Relaxed structures: Pmc21 AlInN2(010) [wurtzite (10-10)] on C2/c SnNb2O6(100)

3 cells of AlInN2(010) on 2 of SnNb2O6(100), with [001] along [001]; the film is strained by +3.4% and −1.1% in the plane and −0.5% along its normal. The learned potential PET-MAD placed the film on the substrate, for up to three pairs of terminations. DFT then relaxed up to 6 Å on each side of the interface, with the rest of the substrate held and the rest of the film rigid, and the same atoms of each slab alone.

The interface (24 Al, 24 In, 48 N, 24 Nb, 72 O and 12 Sn atoms), relaxed in r2SCAN+rVV10:
204
Lattice="0 5.5504 0 -9.7528 0 0 0 0 60.48" pbc="T T F"
Sn -8.751 0.714 6.597
Sn -3.874 0.714 6.597
O -7.778 4.568 7.37
O -2.902 4.568 7.37
O -7.14 1.699 7.491
O -2.263 1.699 7.491
O -4.956 0.149 8.447
O -0.079 0.149 8.447
O -9.644 2.809 8.539
O -4.768 2.809 8.539
Nb -6.218 1.459 9.042
Nb -1.342 1.459 9.042
Nb -8.487 4.153 9.006
Nb -3.611 4.153 9.006
O -7.567 0.389 9.933
O -2.691 0.389 9.933
O -7.039 3.182 9.905
O -2.163 3.182 9.905
O -9.501 4.394 10.907
O -4.625 4.394 10.907
O -5.158 1.603 10.967
O -0.281 1.603 10.967
Nb -8.583 0.624 11.809
Nb -3.706 0.624 11.809
Nb -6.046 3.399 11.809
Nb -1.17 3.399 11.809
O -7.517 2.053 12.267
O -2.641 2.053 12.267
O -7.112 4.829 12.267
O -2.236 4.829 12.267
O -9.366 0.192 13.466
O -4.489 0.192 13.466
O -5.263 2.967 13.466
O -0.387 2.967 13.466
Sn -6.017 1.088 14.702
Sn -1.141 1.088 14.702
Sn -8.612 3.863 14.702
Sn -3.736 3.863 14.702
O -9.366 1.984 15.938
O -4.489 1.984 15.938
O -5.263 4.759 15.938
O -0.387 4.759 15.938
O -7.517 0.122 17.137
O -2.641 0.122 17.137
O -7.112 2.897 17.137
O -2.236 2.897 17.137
Nb -8.583 1.551 17.595
Nb -3.706 1.551 17.595
Nb -6.046 4.326 17.595
Nb -1.17 4.326 17.595
O -5.183 0.594 18.445
O -0.307 0.594 18.445
O -9.446 3.369 18.445
O -4.569 3.369 18.445
O -7.621 1.731 19.498
O -2.745 1.731 19.498
O -7.008 4.506 19.498
O -2.131 4.506 19.498
Nb -6.144 0.774 20.348
Nb -1.268 0.774 20.348
Nb -8.485 3.55 20.348
Nb -3.608 3.55 20.348
O -5.079 2.203 20.806
O -0.203 2.203 20.806
O -9.55 4.978 20.806
O -4.674 4.978 20.806
O -6.928 0.342 22.005
O -2.051 0.342 22.005
O -7.702 3.117 22.005
O -2.825 3.117 22.005
Sn -8.455 1.238 23.241
Sn -3.579 1.238 23.241
Sn -6.174 4.013 23.241
Sn -1.298 4.013 23.241
O -6.928 2.134 24.477
O -2.051 2.134 24.477
O -7.702 4.909 24.477
O -2.825 4.909 24.477
O -5.079 0.272 25.676
O -0.203 0.272 25.676
O -9.55 3.047 25.676
O -4.674 3.047 25.676
Nb -6.129 1.72 26.124
Nb -1.258 1.696 26.12
Nb -8.452 4.458 26.143
Nb -3.598 4.477 26.145
O -7.593 0.729 26.987
O -2.707 0.706 27.034
O -7.01 3.515 26.972
O -2.139 3.512 26.963
O -0.299 1.901 28.032
O -4.565 4.65 28.047
O -9.443 4.673 28.031
O -5.205 1.9 28.069
Nb -8.522 0.975 28.851
Nb -3.722 0.952 28.88
Nb -1.093 3.642 28.864
Nb -5.975 3.683 28.993
O -7.517 2.419 29.336
O -2.632 2.352 29.31
O -7.109 5.118 29.395
O -2.277 5.024 29.471
O -9.257 0.552 30.497
O -4.317 0.449 30.564
O -5.235 3.332 30.635
O -0.434 3.389 30.555
Sn -3.274 4.36 31.277
Sn -8.49 4.416 31.381
In -2.705 2.123 32.958
In -9.134 2.023 33.126
In -5.906 2.08 33.105
N -2.714 5.504 33.096
N -9.142 5.44 33.227
N -5.957 5.524 33.221
Al -1.069 4.905 33.966
Al -4.36 4.973 34.04
N -1.052 2.973 34.084
Al -7.498 4.939 34.104
N -7.525 2.997 34.2
N -4.303 3.034 34.158
N -1.066 0.22 35.662
N -4.289 0.251 35.734
N -7.56 0.236 35.786
Al -1.062 2.132 35.821
Al -7.542 2.139 35.896
Al -4.295 2.158 35.854
N -9.196 2.697 36.708
N -5.915 2.71 36.733
N -2.665 2.709 36.707
In -9.206 4.905 36.794
In -5.913 4.914 36.812
In -2.67 4.913 36.793
In -9.178 2.139 38.811
In -5.927 2.139 38.811
In -2.676 2.139 38.811
N -9.178 5.475 38.882
N -5.927 5.475 38.882
N -2.676 5.475 38.882
Al -7.553 4.923 39.746
Al -4.302 4.923 39.746
Al -1.051 4.923 39.746
N -7.553 3.014 39.904
N -4.302 3.014 39.904
N -1.051 3.014 39.904
N -7.553 0.239 41.429
N -4.302 0.239 41.429
N -1.051 0.239 41.429
Al -7.552 2.148 41.587
Al -4.302 2.148 41.587
Al -1.051 2.148 41.587
N -9.178 2.701 42.451
N -5.927 2.701 42.451
N -2.676 2.701 42.451
In -9.178 4.915 42.521
In -5.927 4.915 42.521
In -2.676 4.915 42.521
In -9.178 2.139 44.543
In -5.927 2.139 44.543
In -2.676 2.139 44.543
N -9.178 5.475 44.614
N -5.927 5.475 44.614
N -2.676 5.475 44.614
Al -7.553 4.923 45.478
Al -4.302 4.923 45.478
Al -1.051 4.923 45.478
N -7.553 3.014 45.635
N -4.302 3.014 45.635
N -1.051 3.014 45.635
N -7.553 0.239 47.16
N -4.302 0.239 47.16
N -1.051 0.239 47.16
Al -7.552 2.148 47.318
Al -4.302 2.148 47.318
Al -1.051 2.148 47.318
N -9.178 2.701 48.182
N -5.927 2.701 48.182
N -2.676 2.701 48.182
In -9.178 4.915 48.253
In -5.927 4.915 48.253
In -2.676 4.915 48.253
In -9.179 2.156 50.28
In -5.928 2.156 50.28
In -2.677 2.156 50.28
N -9.179 5.49 50.335
N -5.928 5.49 50.335
N -2.677 5.49 50.335
Al -7.553 4.911 51.147
Al -4.302 4.911 51.147
Al -1.051 4.911 51.147
N -7.554 3.01 51.369
N -4.303 3.01 51.369
N -1.052 3.01 51.369
N -7.555 0.204 52.892
N -4.304 0.204 52.892
N -1.053 0.204 52.892
Al -7.552 2.118 53.128
Al -4.302 2.118 53.128
Al -1.051 2.118 53.128
In -9.18 4.673 53.706
In -5.929 4.673 53.706
In -2.678 4.673 53.706
N -9.179 2.64 53.897
N -5.928 2.64 53.897
N -2.677 2.64 53.897

The strained slab of Pmc21 AlInN2(010) [wurtzite (10-10)] alone (24 Al, 24 In and 48 N atoms), relaxed in r2SCAN+rVV10:
96
Lattice="0 5.5504 0 -9.7528 0 0 0 0 34.56" pbc="T T F"
N -9.17 5.434 6.915
N -5.919 5.434 6.915
N -2.668 5.434 6.915
In -9.17 1.928 7.078
In -5.919 1.928 7.078
In -2.668 1.928 7.078
Al -7.544 4.914 7.676
Al -4.293 4.913 7.676
Al -1.042 4.914 7.676
N -7.544 2.996 7.918
N -4.293 2.996 7.918
N -1.043 2.996 7.918
N -7.545 0.242 9.446
N -4.293 0.242 9.446
N -1.043 0.242 9.446
Al -7.544 2.143 9.652
Al -4.293 2.143 9.652
Al -1.042 2.143 9.652
N -9.17 2.72 10.473
N -5.919 2.72 10.473
N -2.668 2.72 10.473
In -9.17 4.936 10.524
In -5.919 4.936 10.524
In -2.668 4.936 10.524
In -9.169 2.147 12.559
In -5.918 2.147 12.559
In -2.667 2.147 12.559
N -9.169 5.482 12.63
N -5.918 5.482 12.63
N -2.667 5.482 12.63
Al -7.544 4.93 13.494
Al -4.293 4.93 13.494
Al -1.042 4.93 13.494
N -7.544 3.021 13.652
N -4.293 3.021 13.652
N -1.042 3.021 13.652
N -7.544 0.247 15.177
N -4.293 0.247 15.177
N -1.042 0.247 15.177
Al -7.543 2.156 15.335
Al -4.293 2.156 15.335
Al -1.042 2.156 15.335
N -9.169 2.708 16.199
N -5.918 2.708 16.199
N -2.667 2.708 16.199
In -9.169 4.923 16.269
In -5.918 4.923 16.269
In -2.667 4.923 16.269
In -9.169 2.147 18.291
In -5.918 2.147 18.291
In -2.667 2.147 18.291
N -9.169 5.482 18.362
N -5.918 5.482 18.362
N -2.667 5.482 18.362
Al -7.544 4.93 19.226
Al -4.293 4.93 19.226
Al -1.042 4.93 19.226
N -7.544 3.021 19.383
N -4.293 3.021 19.383
N -1.042 3.021 19.383
N -7.544 0.247 20.908
N -4.293 0.247 20.908
N -1.042 0.247 20.908
Al -7.543 2.156 21.066
Al -4.293 2.156 21.066
Al -1.042 2.156 21.066
N -9.169 2.708 21.93
N -5.918 2.708 21.93
N -2.667 2.708 21.93
In -9.169 4.923 22.001
In -5.918 4.923 22.001
In -2.667 4.923 22.001
In -9.17 2.163 24.028
In -5.919 2.163 24.028
In -2.668 2.163 24.028
N -9.17 5.497 24.083
N -5.919 5.497 24.083
N -2.668 5.497 24.083
Al -7.544 4.918 24.895
Al -4.293 4.918 24.895
Al -1.042 4.918 24.895
N -7.545 3.017 25.117
N -4.294 3.017 25.117
N -1.043 3.017 25.117
N -7.545 0.211 26.64
N -4.295 0.211 26.64
N -1.044 0.211 26.64
Al -7.543 2.126 26.876
Al -4.293 2.126 26.876
Al -1.042 2.126 26.876
In -9.171 4.68 27.454
In -5.92 4.68 27.454
In -2.669 4.68 27.454
N -9.17 2.647 27.645
N -5.919 2.647 27.645
N -2.668 2.647 27.645
